Relaxed structures from a DFT study of Mg on Ga's site at the intrinsic stacking fault on (111) in GaSb (F-43m)

They can include metastable forms and reference structures, such as a clean host or a free molecule. Learned potentials proposed many of the starting structures, and made any amorphous part.

A guest at one site (Ga95MgSb96, charge -1), relaxed in r2SCAN:
192
Lattice="13.009 -7.5107 0 0 15.0215 0 0 0 28.3559" pbc="T T T"
Sb 6.503 -3.754 2.634
Sb 10.849 -3.763 2.628
Sb 4.325 -0.002 2.628
Sb 8.673 0 2.637
Sb 2.161 3.748 2.628
Sb 6.506 3.757 2.634
Sb 10.844 3.766 2.628
Sb 0 7.509 2.634
Sb 4.336 7.511 2.637
Sb 8.684 7.508 2.628
Sb 2.165 11.277 2.628
Sb 0 0 2.726
Ga 8.677 -5.009 3.509
Ga 10.841 -1.262 3.512
Ga 6.496 -1.246 3.512
Ga 4.333 2.502 3.509
Ga 8.682 2.51 3.512
Ga 2.168 6.249 3.512
Ga 6.514 6.265 3.512
Ga 0 10.019 3.509
Ga 4.328 10.021 3.512
Ga 2.157 -1.245 3.555
Ga 0.001 2.491 3.555
Ga 10.853 6.266 3.555
Sb 8.674 -5.007 6.171
Sb 2.186 -1.262 6.204
Sb 6.505 -1.253 6.174
Sb 10.842 -1.25 6.173
Sb 0 2.525 6.204
Sb 4.335 2.504 6.171
Sb 8.67 2.505 6.173
Sb 10.823 6.249 6.204
Sb 2.167 6.261 6.173
Sb 6.504 6.258 6.174
Sb 0 10.016 6.171
Sb 4.338 10.016 6.174
Ga 10.842 -6.259 7.061
Ga 4.348 -2.51 7.079
Ga 8.675 -2.503 7.055
Ga 2.168 1.252 7.061
Ga 6.503 1.252 7.055
Ga 10.841 1.254 7.055
Ga 0 5.022 7.078
Ga 4.335 5.008 7.055
Ga 8.661 5.001 7.079
Ga 2.169 8.765 7.055
Ga 6.506 8.762 7.055
Ga 0 12.519 7.061
Sb 10.839 -6.257 9.717
Sb 4.344 -2.507 9.729
Sb 8.673 -2.503 9.713
Sb 2.169 1.253 9.717
Sb 6.503 1.252 9.713
Sb 10.84 1.253 9.713
Sb -0.001 5.017 9.729
Sb 4.335 5.008 9.713
Sb 8.664 5.003 9.729
Sb 2.168 8.764 9.713
Sb 6.504 8.763 9.713
Sb -0.001 12.516 9.717
Ga 6.511 -3.758 10.612
Ga 10.84 -3.754 10.605
Ga 0 0.001 10.602
Ga 4.337 0.001 10.605
Ga 8.673 0.001 10.602
Ga 2.169 3.757 10.605
Ga 6.498 3.753 10.612
Ga 10.84 3.755 10.605
Ga 0 7.519 10.611
Ga 4.336 7.512 10.602
Ga 8.672 7.512 10.605
Ga 2.169 11.266 10.606
Sb 6.507 -3.757 13.28
Sb 10.839 -3.755 13.275
Sb -0.001 0 13.273
Sb 4.336 0.001 13.275
Sb 8.672 0 13.274
Sb 2.168 3.756 13.275
Sb 6.5 3.754 13.28
Sb 10.841 3.755 13.275
Sb -0.001 7.515 13.28
Sb 4.335 7.511 13.274
Sb 8.671 7.512 13.275
Sb 2.167 11.266 13.275
Ga 10.84 -6.259 14.169
Ga 4.335 -2.503 14.165
Ga 8.673 -2.502 14.172
Ga 13.007 -2.504 14.164
Ga 6.503 1.25 14.172
Ga 2.166 1.251 14.169
Ga 10.837 1.253 14.172
Ga 4.333 5.009 14.172
Ga 8.671 5.007 14.164
Ga 13.007 5.008 14.17
Ga 2.169 8.763 14.172
Ga 6.502 8.76 14.172
Sb 10.842 -6.258 16.837
Sb 4.333 -2.501 16.83
Sb 8.673 -2.502 16.839
Sb 2.168 1.252 16.837
Sb 6.505 1.252 16.839
Sb 10.841 1.253 16.839
Sb 0.001 5.004 16.83
Sb 4.337 5.009 16.839
Sb 8.677 5.01 16.83
Sb 2.169 8.763 16.839
Sb 6.505 8.763 16.839
Sb 0.001 12.52 16.837
Ga 6.5 -3.751 17.72
Ga 10.843 -3.755 17.727
Ga 0.001 0.001 17.732
Ga 4.336 0 17.728
Ga 8.674 0.001 17.731
Ga 2.168 3.756 17.727
Ga 6.511 3.76 17.72
Ga 10.842 3.758 17.727
Ga 0.001 7.505 17.72
Ga 4.337 7.512 17.731
Ga 8.675 7.511 17.727
Ga 2.169 11.269 17.728
Sb 10.841 -3.758 20.377
Sb 6.493 -3.748 20.367
Sb 0 0 20.382
Sb 4.333 0.002 20.377
Sb 8.672 0 20.381
Sb 2.168 3.752 20.377
Sb 6.516 3.762 20.367
Sb 10.843 3.758 20.377
Sb 0 7.498 20.367
Sb 4.336 7.511 20.381
Sb 8.676 7.512 20.377
Sb 2.166 11.269 20.377
Ga 8.659 -4.999 21.244
Ga 4.35 2.512 21.245
Ga 0 9.999 21.245
Ga 2.167 -1.251 21.277
Ga 10.84 -1.256 21.265
Ga 6.501 -1.248 21.265
Ga 0 2.503 21.277
Ga 8.678 2.506 21.265
Ga 2.169 6.255 21.265
Ga 6.509 6.263 21.265
Ga 10.842 6.26 21.277
Ga 4.332 10.017 21.265
Sb 8.655 -4.997 23.888
Sb 10.841 -1.259 23.917
Sb 2.159 -1.247 23.927
Sb 6.498 -1.248 23.918
Sb 0 2.493 23.927
Sb 4.354 2.514 23.888
Sb 8.679 2.507 23.917
Sb 2.168 6.252 23.917
Sb 6.511 6.263 23.917
Sb 10.85 6.264 23.927
Sb 0 9.994 23.888
Sb 4.33 10.018 23.918
Ga 10.807 -6.239 24.801
Ga 4.328 -2.498 24.808
Ga 8.666 -2.502 24.799
Ga 10.844 1.245 24.799
Ga 2.203 1.272 24.801
Ga 6.509 1.258 24.799
Ga 0.001 4.997 24.808
Ga 4.344 5.009 24.799
Ga 8.682 5.013 24.808
Ga 2.166 8.756 24.799
Ga 6.5 8.769 24.8
Ga 0.001 12.478 24.801
Sb 10.775 -6.221 27.425
Sb 2.235 1.29 27.425
Sb 0 12.441 27.425
Sb 4.32 -2.494 27.462
Sb 8.651 -2.486 27.455
Sb 10.836 1.224 27.454
Sb 6.53 1.262 27.455
Sb 0 4.989 27.462
Sb 4.358 5.025 27.455
Sb 8.689 5.017 27.462
Sb 2.173 8.736 27.455
Sb 6.479 8.773 27.455
Ga 10.806 -3.754 28.316
Ga 6.489 -3.746 28.331
Mg 0.001 0 28.341
Ga 4.355 0.03 28.316
Ga 8.673 0 28.335
Ga 10.858 3.725 28.316
Ga 2.203 3.757 28.316
Ga 6.52 3.765 28.33
Ga 0 7.493 28.33
Ga 4.337 7.511 28.335
Ga 8.655 7.541 28.316
Ga 2.152 11.236 28.317
